Relaxed structures from a DFT study of Zr on C's site at the coherent twin boundary on (111) in C (Fd-3m)

They can include metastable forms and reference structures, such as a clean host or a free molecule. Learned potentials proposed many of the starting structures, and made any amorphous part.

A guest at one site (C431Zr), relaxed in r2SCAN:
432
Lattice="7.5515 -4.3599 0 0 8.7197 0 0 0 37.0507" pbc="T T T"
Zr 0.369 -0.213 0.128
C 3.76 -2.17 1.52
C 6.279 -2.171 1.537
C 2.509 0.031 1.532
C 5.024 0.003 1.522
C 7.54 -0.006 1.52
C 1.258 2.186 1.527
C 3.775 2.193 1.52
C 6.287 2.178 1.527
C 2.509 4.368 1.522
C 5.02 4.368 1.537
C 1.227 6.532 1.532
C 7.469 -4.312 1.948
C 5.019 -2.897 2.045
C 3.761 -0.719 2.04
C 6.278 -0.722 2.045
C 7.533 1.449 2.045
C 2.512 1.472 2.045
C 5.024 1.459 2.042
C 1.249 3.639 2.042
C 3.764 3.644 2.045
C 2.504 5.823 2.04
C 7.526 -2.861 2.138
C 1.241 -0.716 2.148
C 6.241 3.633 2.138
C 5.016 -2.896 3.597
C 3.76 -0.718 3.595
C 6.277 -0.714 3.599
C 2.505 1.466 3.599
C 5.017 1.46 3.598
C 7.535 1.457 3.599
C 1.245 3.646 3.598
C 3.757 3.641 3.599
C 2.502 5.823 3.595
C 7.535 -2.849 3.655
C 1.261 -0.728 3.651
C 6.236 3.619 3.655
C 6.267 -3.618 4.136
C 2.512 -1.45 4.133
C 5.019 -1.443 4.109
C 7.536 -1.421 4.144
C 1.248 0.748 4.135
C 3.761 0.734 4.109
C 6.275 0.735 4.111
C 2.501 2.918 4.111
C 4.999 2.904 4.144
C 7.528 2.905 4.135
C 1.245 5.096 4.109
C 3.759 5.095 4.109
C 6.273 -3.621 5.665
C 2.51 -1.449 5.666
C 5.019 -1.443 5.654
C 7.537 -1.43 5.671
C 1.247 0.74 5.665
C 3.761 0.734 5.655
C 6.277 0.736 5.656
C 2.501 2.916 5.656
C 5.007 2.908 5.671
C 7.535 2.91 5.665
C 1.245 5.096 5.655
C 3.76 5.095 5.654
C 7.536 -4.351 6.172
C 3.764 -2.173 6.173
C 6.277 -2.167 6.175
C 2.505 0.008 6.174
C 5.019 0.009 6.168
C 7.537 0.015 6.177
C 1.244 2.194 6.176
C 3.756 2.185 6.177
C 6.274 2.186 6.176
C 2.502 4.369 6.168
C 5.015 4.367 6.175
C 1.246 6.546 6.174
C 7.538 -4.352 7.708
C 3.765 -2.173 7.709
C 6.279 -2.17 7.71
C 2.505 0.007 7.709
C 5.021 0.008 7.707
C 7.538 0.012 7.711
C 1.246 2.19 7.71
C 3.759 2.186 7.711
C 6.278 2.187 7.71
C 2.504 4.368 7.707
C 5.019 4.368 7.71
C 1.246 6.547 7.709
C 5.022 -2.899 8.226
C 7.538 -2.898 8.224
C 1.246 -0.719 8.224
C 3.764 -0.72 8.224
C 6.28 -0.717 8.225
C 2.503 1.46 8.227
C 5.02 1.46 8.225
C 7.539 1.462 8.227
C 1.246 3.643 8.225
C 3.762 3.64 8.225
C 6.279 3.641 8.224
C 2.505 5.82 8.224
C 5.024 -2.9 9.787
C 7.541 -2.9 9.786
C 1.248 -0.72 9.786
C 3.765 -0.72 9.786
C 6.282 -0.719 9.786
C 2.506 1.459 9.787
C 5.023 1.459 9.787
C 7.541 1.46 9.787
C 1.248 3.64 9.787
C 3.764 3.639 9.786
C 6.282 3.64 9.786
C 2.507 5.819 9.786
C 7.541 -4.354 10.301
C 3.766 -2.174 10.302
C 6.283 -2.174 10.302
C 2.507 0.006 10.302
C 5.024 0.006 10.302
C 7.541 0.007 10.302
C 1.248 2.186 10.302
C 3.765 2.186 10.302
C 6.282 2.186 10.302
C 2.507 4.366 10.302
C 5.024 4.366 10.302
C 1.249 6.546 10.302
C 7.543 -4.355 11.838
C 3.767 -2.175 11.838
C 6.285 -2.175 11.838
C 2.509 0.005 11.838
C 5.026 0.005 11.838
C 7.543 0.005 11.838
C 1.25 2.185 11.838
C 3.767 2.185 11.838
C 6.284 2.185 11.838
C 2.509 4.365 11.838
C 5.026 4.365 11.838
C 1.25 6.545 11.838
C 6.285 -3.628 12.35
C 2.509 -1.449 12.35
C 5.027 -1.449 12.35
C 7.544 -1.448 12.35
C 1.251 0.731 12.35
C 3.768 0.731 12.35
C 6.285 0.731 12.35
C 2.509 2.911 12.35
C 5.026 2.911 12.35
C 7.544 2.911 12.35
C 1.251 5.091 12.35
C 3.768 5.091 12.35
C 6.287 -3.63 13.887
C 2.511 -1.45 13.887
C 5.028 -1.45 13.887
C 7.545 -1.45 13.887
C 1.253 0.73 13.887
C 3.77 0.73 13.887
C 6.287 0.73 13.887
C 2.511 2.91 13.887
C 5.028 2.91 13.887
C 7.545 2.91 13.887
C 1.253 5.09 13.887
C 3.77 5.09 13.887
C 5.029 -2.903 14.399
C 7.546 -2.903 14.399
C 1.253 -0.723 14.399
C 3.77 -0.723 14.399
C 6.287 -0.723 14.399
C 2.512 1.457 14.399
C 5.029 1.457 14.399
C 7.546 1.457 14.399
C 1.253 3.637 14.399
C 3.77 3.637 14.399
C 6.287 3.637 14.399
C 2.512 5.817 14.399
C 5.031 -2.904 15.936
C 7.548 -2.904 15.936
C 1.255 -0.724 15.936
C 3.772 -0.724 15.936
C 6.289 -0.724 15.936
C 2.514 1.456 15.936
C 5.031 1.456 15.936
C 7.548 1.456 15.936
C 1.255 3.636 15.936
C 3.772 3.636 15.936
C 6.289 3.636 15.936
C 2.514 5.815 15.936
C 7.548 -4.358 16.448
C 3.773 -2.178 16.448
C 6.29 -2.178 16.448
C 2.514 0.002 16.448
C 5.031 0.002 16.448
C 7.548 0.002 16.448
C 1.256 2.182 16.448
C 3.773 2.182 16.448
C 6.29 2.182 16.448
C 2.514 4.362 16.448
C 5.031 4.362 16.448
C 1.256 6.542 16.448
C 7.55 -4.359 17.986
C 3.775 -2.179 17.986
C 6.292 -2.179 17.986
C 2.516 0.001 17.986
C 5.033 0.001 17.986
C 7.55 0.001 17.986
C 1.257 2.181 17.986
C 3.775 2.181 17.986
C 6.292 2.181 17.986
C 2.516 4.361 17.986
C 5.033 4.361 17.986
C 1.257 6.541 17.986
C 6.292 -3.633 18.498
C 2.517 -1.453 18.498
C 5.034 -1.453 18.498
C 1.258 0.727 18.498
C 3.775 0.727 18.498
C 6.292 0.727 18.498
C -0.001 2.907 18.498
C 2.517 2.907 18.498
C 5.034 2.907 18.498
C 1.258 5.087 18.498
C 3.775 5.087 18.498
C -0.001 7.267 18.498
C 6.294 -3.634 20.035
C 2.518 -1.454 20.035
C 5.036 -1.454 20.035
C 1.26 0.726 20.035
C 3.777 0.726 20.035
C 6.294 0.726 20.035
C 0.001 2.906 20.035
C 2.518 2.906 20.035
C 5.036 2.906 20.035
C 1.26 5.086 20.035
C 3.777 5.086 20.035
C 0.001 7.266 20.035
C 5.036 -2.907 20.547
C 1.26 -0.727 20.547
C 3.778 -0.727 20.547
C 6.295 -0.727 20.547
C 0.002 1.452 20.547
C 2.519 1.452 20.547
C 5.036 1.452 20.547
C 1.26 3.632 20.547
C 3.778 3.632 20.547
C 6.295 3.632 20.547
C 0.002 5.812 20.547
C 2.519 5.812 20.547
C 5.038 -2.908 22.084
C 1.262 -0.728 22.084
C 3.779 -0.728 22.084
C 6.297 -0.728 22.084
C 0.004 1.451 22.084
C 2.521 1.451 22.084
C 5.038 1.451 22.084
C 1.262 3.631 22.084
C 3.779 3.631 22.084
C 6.297 3.631 22.084
C 0.004 5.811 22.084
C 2.521 5.811 22.084
C 3.78 -2.182 22.596
C 6.297 -2.182 22.596
C 0.004 -0.002 22.596
C 2.521 -0.002 22.596
C 5.039 -0.002 22.596
C 1.263 2.178 22.596
C 3.78 2.178 22.596
C 6.297 2.178 22.596
C 0.004 4.358 22.596
C 2.521 4.358 22.596
C 5.039 4.358 22.596
C 1.263 6.538 22.596
C 3.782 -2.183 24.133
C 6.299 -2.183 24.133
C 0.006 -0.003 24.133
C 2.523 -0.003 24.133
C 5.04 -0.003 24.133
C 1.265 2.177 24.133
C 3.782 2.177 24.133
C 6.299 2.177 24.133
C 0.006 4.357 24.133
C 2.523 4.357 24.133
C 5.04 4.357 24.133
C 1.265 6.537 24.133
C 6.299 -3.637 24.645
C 2.524 -1.457 24.645
C 5.041 -1.457 24.645
C 1.265 0.723 24.645
C 3.782 0.723 24.645
C 6.3 0.723 24.645
C 0.007 2.903 24.645
C 2.524 2.903 24.645
C 5.041 2.903 24.645
C 1.265 5.083 24.645
C 3.782 5.083 24.645
C 0.007 7.263 24.645
C 6.301 -3.638 26.181
C 2.526 -1.458 26.181
C 5.043 -1.458 26.181
C 1.267 0.722 26.181
C 3.784 0.722 26.181
C 6.301 0.722 26.181
C 0.008 2.902 26.181
C 2.526 2.902 26.181
C 5.043 2.902 26.181
C 1.267 5.082 26.181
C 3.784 5.082 26.181
C 0.009 7.262 26.181
C 5.043 -2.912 26.697
C 1.268 -0.732 26.697
C 3.785 -0.732 26.697
C 6.302 -0.732 26.697
C 0.009 1.448 26.696
C 2.526 1.448 26.697
C 5.043 1.448 26.697
C 1.268 3.628 26.697
C 3.785 3.629 26.697
C 6.302 3.628 26.696
C 0.009 5.808 26.697
C 2.526 5.808 26.697
C 5.045 -2.913 28.259
C 1.27 -0.733 28.258
C 3.787 -0.733 28.258
C 6.304 -0.733 28.257
C 0.011 1.446 28.257
C 2.528 1.447 28.259
C 5.046 1.447 28.257
C 1.27 3.627 28.257
C 3.787 3.628 28.257
C 6.305 3.627 28.257
C 0.011 5.807 28.259
C 2.528 5.807 28.258
C 6.305 -3.64 28.774
C 2.529 -1.46 28.774
C 5.046 -1.46 28.774
C 1.27 0.72 28.775
C 3.788 0.72 28.774
C 6.304 0.72 28.773
C 0.011 2.898 28.772
C 2.529 2.901 28.773
C 5.047 2.901 28.772
C 1.27 5.08 28.774
C 3.787 5.08 28.774
C 0.012 7.26 28.775
C 6.306 -3.641 30.312
C 2.53 -1.461 30.309
C 5.047 -1.461 30.311
C 1.272 0.719 30.312
C 3.79 0.72 30.31
C 6.306 0.717 30.309
C 0.013 2.896 30.305
C 2.532 2.9 30.309
C 5.05 2.901 30.305
C 1.272 5.077 30.31
C 3.789 5.08 30.311
C 0.014 7.259 30.312
C 3.788 -2.187 30.823
C 6.306 -2.188 30.823
C 0.014 -0.008 30.827
C 2.532 -0.008 30.823
C 5.048 -0.008 30.824
C 1.272 2.173 30.82
C 3.796 2.177 30.816
C 6.306 2.172 30.82
C 0.013 4.344 30.816
C 2.531 4.353 30.824
C 5.048 4.353 30.823
C 1.273 6.532 30.823
C 3.802 2.179 32.347
C 0.014 4.338 32.347
C 3.788 -2.187 32.362
C 6.305 -2.189 32.361
C 0.013 -0.007 32.368
C 2.536 -0.006 32.36
C 5.049 -0.009 32.363
C 1.278 2.173 32.356
C 6.308 2.167 32.356
C 2.533 4.352 32.363
C 5.048 4.354 32.361
C 1.274 6.527 32.36
C 2.554 1.459 32.848
C 0.014 5.779 32.848
C 5.044 -2.912 32.873
C 1.273 -0.735 32.879
C 3.791 -0.735 32.878
C 6.306 -0.741 32.875
C 0.014 1.449 32.877
C 5.053 1.446 32.872
C 1.275 3.621 32.872
C 3.795 3.63 32.875
C 6.304 3.624 32.877
C 2.532 5.804 32.878
C 5.045 -2.912 34.41
C 1.277 -0.737 34.422
C 3.794 -0.733 34.422
C 6.302 -0.743 34.421
C 5.054 1.443 34.417
C 0.018 1.455 34.417
C 2.566 1.468 34.362
C 1.277 3.622 34.417
C 3.795 3.634 34.421
C 6.301 3.617 34.417
C 0.012 5.763 34.362
C 2.532 5.801 34.422
C 6.298 -3.636 34.94
C 2.53 -1.46 34.932
C 5.045 -1.465 34.943
C 3.805 0.726 34.924
C 6.299 0.697 34.927
C 1.325 0.77 34.875
C 7.547 2.828 34.875
C 0.012 2.901 34.94
C 2.546 2.917 34.927
C 5.046 2.899 34.94
C 1.274 5.062 34.924
C 3.791 5.084 34.943
C 1.552 0.974 36.313
C 7.484 2.529 36.313
C 6.2 -3.579 36.455
C 2.52 -1.455 36.47
C 5.029 -1.452 36.503
C 3.832 0.735 36.488
C 6.269 0.663 36.498
C 0.009 2.905 36.493
C 5.04 2.9 36.493
C 2.561 2.96 36.498
C 1.28 5.034 36.488
C 3.772 5.091 36.503
C 3.775 -2.179 37.016
C 6.287 -2.182 37.016
C 5.038 -0.025 37.012
C 7.549 -0.023 37.014
C 2.594 0.052 36.974
C 6.258 2.094 36.99
C 3.795 2.194 37.014
C 1.316 2.254 36.99
C 2.541 4.369 37.012
C 5.034 4.367 37.016
C 1.252 6.447 36.974
